Relaxed surfaces of MgLi4Si2 (R-3m)

Miller indices refer to the conventional cell with roughly a = 4.4 Å, c = 18.1 Å. A slab's termination, or an adsorbate's site, needn't be the most stable one. Unless it was free, the lattice is the bulk crystal's, which may come from another functional.

A (0001) slab (12 Li, 3 Mg and 6 Si atoms), relaxed in r2SCAN+rVV10:
21
Lattice="4.4031 0 0 -2.2015 3.8132 0 0 0 31.8703" pbc="T T F"
Li 0 0 6.76
Li 2.202 1.271 8.091
Si 0 2.542 8.091
Mg 0 0 9.422
Li 0 2.542 10.693
Si 2.202 1.271 11.758
Li 0 0 12.374
Li 0 2.542 13.196
Si 2.202 1.271 14.201
Li 0 0 15.036
Mg 0 2.542 15.935
Li 2.202 1.271 16.834
Si 0 0 17.669
Li 0 2.542 18.674
Li 2.202 1.271 19.496
Si 0 0 20.112
Li 0 2.542 21.177
Mg 2.202 1.271 22.449
Li 0 0 23.779
Si 0 2.542 23.779
Li 2.202 1.271 25.11

A (10-17) slab (20 Li, 5 Mg and 10 Si atoms), relaxed in r2SCAN+rVV10 with the first 7 atoms held:
35
Lattice="4.4031 0 0 -2.2015 10.779 0 0 0 23.0667" pbc="T T F"
Si 2.202 0.059 11.546
Mg 2.202 3.148 11.533
Li 0 4.705 11.508
Si 2.202 6.236 11.521
Li 0 7.814 11.465
Li 0 1.59 11.559
Li 2.202 9.26 11.602
Li 2.202 9.828 6.125
Li 2.204 3.032 6.651
Li 2.202 5.937 6.963
Li 0.002 1.652 7.173
Si 0.001 10.741 7.309
Si 0.003 4.332 7.43
Mg -0.001 7.987 7.369
Mg 2.202 10.566 9.052
Li 2.203 4.582 9.151
Li 2.202 1.571 9.302
Li 0 6.099 9.399
Si 2.202 7.65 9.432
Si 0.001 3.093 9.474
Li 0.001 9.267 9.566
Li 2.2 7.807 13.501
Si -0.001 3.202 13.593
Si -0.001 9.424 13.634
Li 0 0.196 13.667
Li 2.201 4.724 13.765
Li 2.2 1.713 13.916
Mg 0 6.508 14.015
Si -0.003 1.963 15.637
Mg 2.202 9.087 15.698
Si 2.201 6.333 15.757
Li -0.002 4.643 15.894
Li 2.201 0.358 16.103
Li 2.199 3.263 16.416
Li -0.001 7.246 16.941
